Relaxed surfaces of La3Ni4Ga4 (I-43m)

Miller indices refer to the conventional cell with roughly a = 7.5 Å. A slab's termination, or an adsorbate's site, needn't be the most stable one. Unless it was free, the lattice is the bulk crystal's, which may come from another functional.

A (211) slab with OH added as an adsorbate (12 Ga, 1 H, 9 La, 12 Ni and 1 O atoms), relaxed in RPBE with the first 21 atoms held:
35
Lattice="6.5782 0 0 0 10.7421 0 0 0 24.943" pbc="T T F"
Ga 6.345 0 6.586
Ni 3.964 0 6.958
Ni 1.67 1.245 7.626
Ni 1.67 9.497 7.626
La 4.411 2.783 7.839
La 4.411 7.959 7.839
Ga 0.974 3.419 8.282
Ni 6.036 5.371 8.32
Ga 0.974 7.324 8.282
Ga 3.14 0 9.136
La 0 0 9.671
Ni 1.585 5.371 9.671
Ga 3.979 5.371 9.671
Ni 6.05 4.077 10.418
Ni 6.05 6.665 10.418
La 2.193 2.686 11.221
La 2.193 8.057 11.221
Ni 3.857 0 11.278
Ga 5.252 2.122 11.547
Ga 5.252 8.62 11.547
Ga 0.866 5.371 12.122
Ni 6.052 0.002 12.698
La 4.384 5.497 12.677
Ga 1.837 10.726 12.829
Ni 3.939 9.355 13.494
Ni 3.928 1.176 13.601
Ni 2.078 5.358 14.143
La 6.574 7.878 14.366
La 0.064 2.704 14.479
Ga 3.31 3.271 14.456
Ga 3.003 7.558 14.767
Ga 5.438 10.588 15.14
La 2.397 0.002 15.87
O 1.272 2.034 16.505
H 1.759 2.774 16.91

A (211) slab with OH added as an adsorbate (12 Ga, 1 H, 9 La, 12 Ni and 1 O atoms), relaxed in RPBE with the first 20 atoms held:
35
Lattice="6.5782 0 0 0 10.7421 0 0 0 24.943" pbc="T T F"
La 2.431 0 6.69
Ga 5.466 0 7.209
Ga 3.021 3.183 7.735
Ga 3.021 7.559 7.735
La 6.534 2.77 8.086
La 6.534 7.972 8.086
Ni 2.014 5.371 8.251
Ni 3.906 1.277 8.887
Ni 3.906 9.465 8.887
Ga 1.786 0 9.671
Ni 5.97 0 9.671
La 4.385 5.371 9.671
Ga 0.866 5.371 10.321
Ga 5.252 2.122 10.896
Ga 5.252 8.62 10.896
Ni 3.857 0 11.165
La 2.193 2.686 11.221
La 2.193 8.057 11.221
Ni 6.05 4.077 12.025
Ni 6.05 6.665 12.025
Ga 3.938 5.371 12.644
Ni 1.576 5.371 12.768
La 6.427 0 12.917
Ga 3.087 0.001 13.315
Ga 0.881 3.351 14.075
Ni 5.969 5.372 14.138
Ga 0.883 7.39 14.075
La 4.264 3.062 14.795
La 4.265 7.682 14.793
Ni 1.665 1.245 14.864
Ni 1.666 9.496 14.863
Ni 3.946 10.736 15.484
O 4.784 5.372 15.877
Ga 6.312 10.739 15.953
H 5.402 5.374 16.627

A (211) slab with O added as an adsorbate (12 Ga, 9 La, 12 Ni and 1 O atoms, net moment 2.5 μB), relaxed in r2SCAN with the first 18 atoms held:
34
Lattice="6.4686 0 0 0 10.5632 0 0 0 24.788" pbc="T T F"
Ga 6.238 0 6.605
Ni 3.897 0 6.972
Ni 1.629 1.225 7.631
Ni 1.629 9.338 7.631
La 4.318 2.747 7.757
La 4.318 7.816 7.757
Ga 0.942 3.362 8.273
Ni 5.938 5.282 8.308
Ga 0.942 7.201 8.273
Ga 3.086 0 9.096
La 0 0 9.619
Ni 1.558 5.282 9.619
Ga 3.921 5.282 9.619
Ni 5.949 4.01 10.354
Ni 5.949 6.553 10.354
La 2.156 2.641 11.144
La 2.156 7.922 11.144
Ni 3.793 0 11.2
Ga 5.256 2.129 11.562
Ga 5.256 8.434 11.562
Ga 0.807 5.282 11.896
Ni 6.031 0 12.457
Ga 1.864 0 12.75
La 4.214 5.282 12.67
Ni 3.999 1.237 13.443
Ni 3.999 9.326 13.443
Ni 2.045 5.282 13.876
Ga 2.864 3.02 14.455
La 6.296 3.135 14.546
La 6.296 7.43 14.545
Ga 2.864 7.543 14.455
O 5.659 5.282 14.594
Ga 5.698 0.001 14.824
La 2.677 0 15.654

A (211) slab with O added as an adsorbate (12 Ga, 9 La, 12 Ni and 1 O atoms, net moment 3.3 μB), relaxed in r2SCAN with the first 18 atoms held:
34
Lattice="6.4686 0 0 0 10.5632 0 0 0 24.788" pbc="T T F"
Ga 6.238 0 6.605
Ni 3.897 0 6.972
Ni 1.629 1.225 7.631
Ni 1.629 9.338 7.631
La 4.318 2.747 7.757
La 4.318 7.816 7.757
Ga 0.942 3.362 8.273
Ni 5.938 5.282 8.308
Ga 0.942 7.201 8.273
Ga 3.086 0 9.096
La 0 0 9.619
Ni 1.558 5.282 9.619
Ga 3.921 5.282 9.619
Ni 5.949 4.01 10.354
Ni 5.949 6.553 10.354
La 2.156 2.641 11.144
La 2.156 7.922 11.144
Ni 3.793 0 11.2
Ga 5.231 2.103 11.54
Ga 5.199 8.461 11.503
Ga 0.742 5.288 11.981
La 4.223 5.233 12.625
Ni 5.995 10.552 12.563
Ga 1.842 10.56 12.737
Ni 3.929 1.242 13.42
Ni 3.909 9.313 13.406
Ni 2.009 5.331 13.923
La 6.445 7.732 14.282
La 6.419 2.852 14.471
Ga 3.012 3.161 14.55
Ga 3.036 7.452 14.473
Ga 5.437 10.514 14.931
La 2.386 0.203 15.751
O 1.672 2.275 15.793

A (211) slab (12 Ga, 9 La and 12 Ni atoms, net moment 4.7 μB), relaxed in r2SCAN with the first 18 atoms held:
33
Lattice="6.4686 0 0 0 10.5632 0 0 0 24.788" pbc="T T F"
Ga 6.238 0 6.605
Ni 3.897 0 6.972
Ni 1.629 1.225 7.631
Ni 1.629 9.338 7.631
La 4.318 2.747 7.757
La 4.318 7.816 7.757
Ga 0.942 3.362 8.273
Ni 5.938 5.282 8.308
Ga 0.942 7.201 8.273
Ga 3.086 0 9.096
La 0 0 9.619
Ni 1.558 5.282 9.619
Ga 3.921 5.282 9.619
Ni 5.949 4.01 10.354
Ni 5.949 6.553 10.354
La 2.156 2.641 11.144
La 2.156 7.922 11.144
Ni 3.793 0 11.2
Ga 5.189 2.095 11.484
Ga 5.189 8.468 11.484
Ga 0.749 5.282 11.993
Ni 5.948 0 12.584
La 4.225 5.282 12.612
Ga 1.799 0 12.7
Ni 3.892 1.244 13.433
Ni 3.892 9.32 13.433
Ni 1.99 5.282 13.966
La 6.398 2.807 14.269
La 6.398 7.757 14.268
Ga 2.981 3.121 14.507
Ga 2.981 7.442 14.507
Ga 5.473 0.001 15
La 2.461 0 15.64

A (211) slab with O2H added as an adsorbate (12 Ga, 1 H, 9 La, 12 Ni and 2 O atoms, net moment 3 μB), relaxed in r2SCAN with the first 18 atoms held:
36
Lattice="6.4686 0 0 0 10.5632 0 0 0 24.788" pbc="T T F"
La 2.401 0 6.656
Ga 5.384 0 7.221
Ga 2.988 3.128 7.756
Ga 2.988 7.435 7.756
La 6.415 2.737 8.042
La 6.415 7.826 8.042
Ni 2.021 5.282 8.274
Ni 3.844 1.246 8.848
Ni 3.844 9.317 8.848
Ga 1.765 0 9.619
Ni 5.87 0 9.619
La 4.312 5.282 9.619
Ga 0.849 5.282 10.267
Ga 5.162 2.08 10.82
Ga 5.162 8.483 10.82
Ni 3.793 0 11.088
La 2.156 2.641 11.144
La 2.156 7.922 11.144
Ni 5.901 4.008 11.875
Ni 5.934 6.572 11.87
Ga 3.869 5.372 12.565
Ni 1.515 5.305 12.655
La 6.151 10.526 12.892
Ga 2.902 10.541 13.185
Ga 0.75 3.333 13.883
Ga 0.671 7.306 13.905
Ni 5.817 5.296 13.993
Ni 1.483 1.264 14.681
Ni 1.417 9.406 14.698
La 4.063 3.097 14.879
Ni 3.717 0.133 15.307
La 3.93 7.337 15.439
O 4.575 5.134 15.482
Ga 6.047 0.139 15.817
O 3.519 7.692 17.475
H 3.338 7.879 18.397

A (211) slab with O2H added as an adsorbate (12 Ga, 1 H, 9 La, 12 Ni and 2 O atoms, net moment 3.7 μB), relaxed in r2SCAN with the first 18 atoms held:
36
Lattice="6.4686 0 0 0 10.5632 0 0 0 24.788" pbc="T T F"
La 2.401 0 6.656
Ga 5.384 0 7.221
Ga 2.988 3.128 7.756
Ga 2.988 7.435 7.756
La 6.415 2.737 8.042
La 6.415 7.826 8.042
Ni 2.021 5.282 8.274
Ni 3.844 1.246 8.848
Ni 3.844 9.317 8.848
Ga 1.765 0 9.619
Ni 5.87 0 9.619
La 4.312 5.282 9.619
Ga 0.849 5.282 10.267
Ga 5.162 2.08 10.82
Ga 5.162 8.483 10.82
Ni 3.793 0 11.088
La 2.156 2.641 11.144
La 2.156 7.922 11.144
Ni 5.937 3.99 11.873
Ni 5.949 6.578 11.863
Ni 1.563 5.303 12.61
Ga 3.913 5.317 12.617
La 6.259 10.555 12.85
Ga 3.014 10.544 13.2
Ga 0.804 3.341 13.949
Ni 5.911 5.291 13.925
Ga 0.736 7.299 13.939
Ni 1.651 1.288 14.683
Ni 1.553 9.397 14.692
La 4.09 3.102 14.863
La 3.993 7.407 15.052
Ni 3.879 0.206 15.296
Ga 6.196 0.177 15.791
O 2.929 5.229 16.001
H 1.962 5.373 16.029
O 3.503 6.221 16.919

A (211) slab (12 Ga, 9 La and 12 Ni atoms, net moment 4.7 μB), relaxed in r2SCAN with the first 18 atoms held:
33
Lattice="6.4686 0 0 0 10.5632 0 0 0 24.788" pbc="T T F"
La 2.401 0 6.656
Ga 5.384 0 7.221
Ga 2.988 3.128 7.756
Ga 2.988 7.435 7.756
La 6.415 2.737 8.042
La 6.415 7.826 8.042
Ni 2.021 5.282 8.274
Ni 3.844 1.246 8.848
Ni 3.844 9.317 8.848
Ga 1.765 0 9.619
Ni 5.87 0 9.619
La 4.312 5.282 9.619
Ga 0.849 5.282 10.267
Ga 5.162 2.08 10.82
Ga 5.162 8.483 10.82
Ni 3.793 0 11.088
La 2.156 2.641 11.144
La 2.156 7.922 11.144
Ni 5.951 3.983 11.899
Ni 5.953 6.585 11.898
Ni 1.589 5.286 12.586
Ga 3.92 5.298 12.692
La 6.429 10.556 12.699
Ga 3.059 10.559 13.186
Ni 5.961 5.286 13.935
Ga 0.96 3.384 13.997
Ga 0.944 7.195 13.996
La 4.339 2.738 14.502
La 4.317 7.837 14.551
Ni 1.607 1.233 14.651
Ni 1.607 9.337 14.652
Ni 3.883 10.557 15.309
Ga 6.23 0.005 15.703

A (211) slab with H added as an adsorbate (12 Ga, 1 H, 9 La and 12 Ni atoms, net moment 4 μB), relaxed in r2SCAN with the first 18 atoms held:
34
Lattice="6.4686 0 0 0 10.5632 0 0 0 24.788" pbc="T T F"
La 2.401 0 6.656
Ga 5.384 0 7.221
Ga 2.988 3.128 7.756
Ga 2.988 7.435 7.756
La 6.415 2.737 8.042
La 6.415 7.826 8.042
Ni 2.021 5.282 8.274
Ni 3.844 1.246 8.848
Ni 3.844 9.317 8.848
Ga 1.765 0 9.619
Ni 5.87 0 9.619
La 4.312 5.282 9.619
Ga 0.849 5.282 10.267
Ga 5.162 2.08 10.82
Ga 5.162 8.483 10.82
Ni 3.793 0 11.088
La 2.156 2.641 11.144
La 2.156 7.922 11.144
Ni 5.932 3.986 11.923
Ni 5.934 6.58 11.926
Ni 1.549 5.282 12.602
Ga 3.887 5.282 12.616
La 6.415 0.001 12.71
Ga 3.059 0.001 13.189
Ga 0.956 3.374 13.97
Ni 5.886 5.282 13.998
Ga 0.963 7.186 13.976
La 4.346 2.812 14.539
La 4.352 7.752 14.538
Ni 1.61 1.232 14.655
Ni 1.611 9.331 14.652
Ni 3.883 10.556 15.303
H 5.132 5.281 15.35
Ga 6.223 10.562 15.695

A (211) slab with CO added as an adsorbate (1 C, 12 Ga, 9 La, 12 Ni and 1 O atoms, net moment 4.1 μB), relaxed in r2SCAN with the first 18 atoms held:
35
Lattice="6.4686 0 0 0 10.5632 0 0 0 24.788" pbc="T T F"
La 2.401 0 6.656
Ga 5.384 0 7.221
Ga 2.988 3.128 7.756
Ga 2.988 7.435 7.756
La 6.415 2.737 8.042
La 6.415 7.826 8.042
Ni 2.021 5.282 8.274
Ni 3.844 1.246 8.848
Ni 3.844 9.317 8.848
Ga 1.765 0 9.619
Ni 5.87 0 9.619
La 4.312 5.282 9.619
Ga 0.849 5.282 10.267
Ga 5.162 2.08 10.82
Ga 5.162 8.483 10.82
Ni 3.793 0 11.088
La 2.156 2.641 11.144
La 2.156 7.922 11.144
Ni 5.908 3.997 11.945
Ni 5.91 6.569 11.939
Ni 1.55 5.305 12.607
Ga 3.882 5.34 12.648
La 6.392 10.543 12.709
Ga 2.997 0.012 13.166
Ga 0.937 3.36 13.921
Ga 0.845 7.264 13.909
Ni 5.909 5.276 14.058
La 4.279 2.696 14.46
Ni 1.553 1.246 14.635
Ni 1.533 9.358 14.638
La 4.144 7.94 14.669
Ni 3.801 0.056 15.315
C 5.253 5.535 15.603
Ga 6.161 0.058 15.698
O 4.667 6.005 16.529

A (211) slab with CO added as an adsorbate (1 C, 12 Ga, 9 La, 12 Ni and 1 O atoms, net moment 4.1 μB), relaxed in r2SCAN with the first 18 atoms held:
35
Lattice="6.4686 0 0 0 10.5632 0 0 0 24.788" pbc="T T F"
La 2.401 0 6.656
Ga 5.384 0 7.221
Ga 2.988 3.128 7.756
Ga 2.988 7.435 7.756
La 6.415 2.737 8.042
La 6.415 7.826 8.042
Ni 2.021 5.282 8.274
Ni 3.844 1.246 8.848
Ni 3.844 9.317 8.848
Ga 1.765 0 9.619
Ni 5.87 0 9.619
La 4.312 5.282 9.619
Ga 0.849 5.282 10.267
Ga 5.162 2.08 10.82
Ga 5.162 8.483 10.82
Ni 3.793 0 11.088
La 2.156 2.641 11.144
La 2.156 7.922 11.144
Ni 5.907 3.993 11.946
Ni 5.907 6.57 11.946
Ni 1.548 5.282 12.605
Ga 3.88 5.282 12.642
La 6.399 0 12.704
Ga 3.008 0 13.169
Ga 0.894 3.331 13.918
Ga 0.894 7.233 13.918
Ni 5.905 5.282 14.055
La 4.221 2.668 14.546
La 4.221 7.895 14.546
Ni 1.556 1.228 14.638
Ni 1.556 9.335 14.638
Ni 3.82 0 15.315
C 5.279 5.282 15.636
Ga 6.176 0 15.698
O 4.734 5.282 16.68

A (211) slab (16 Ga, 12 La and 16 Ni atoms, net moment 5.6 μB), relaxed in r2SCAN with the first 16 atoms held:
44
Lattice="6.4686 0 0 0 10.5632 0 0 0 27.8373" pbc="T T F"
Ga 5.162 2.08 12.07
Ga 5.162 8.483 12.07
Ni 3.793 0 12.338
La 2.156 2.641 12.394
La 2.156 7.922 12.394
Ni 5.949 4.01 13.184
Ni 5.949 6.553 13.184
La 0 0 13.919
Ni 1.558 5.282 13.919
Ga 3.921 5.282 13.919
Ga 3.005 0 14.566
Ga 0.849 3.201 15.12
Ga 0.849 7.362 15.12
La 4.312 2.641 15.443
Ni 5.949 5.282 15.387
La 4.312 7.922 15.443
La 2.409 0 7.915
Ga 5.417 0 8.517
Ga 2.941 3.107 9.029
Ga 2.941 7.457 9.029
La 6.372 2.79 9.277
La 6.372 7.773 9.277
Ni 1.969 5.282 9.531
Ni 3.87 1.246 10.11
Ni 3.87 9.317 10.11
Ga 1.776 0 10.86
Ni 5.922 0 10.925
La 4.2 5.282 10.935
Ga 0.759 5.282 11.516
Ni 1.636 1.303 16.2
Ni 1.636 9.26 16.2
Ni 3.75 0 16.882
Ga 6.077 0 17.01
La 2.103 5.282 17.015
Ga 5.212 5.282 17.484
Ni 1.652 0 18.229
Ga 3.115 1.896 18.308
Ga 3.115 8.667 18.308
La 0.016 2.552 18.872
La 0.016 8.011 18.872
Ni 3.778 4.046 18.955
Ni 3.778 6.517 18.955
Ni 6.08 5.282 19.593
Ga 1.943 5.282 20.018
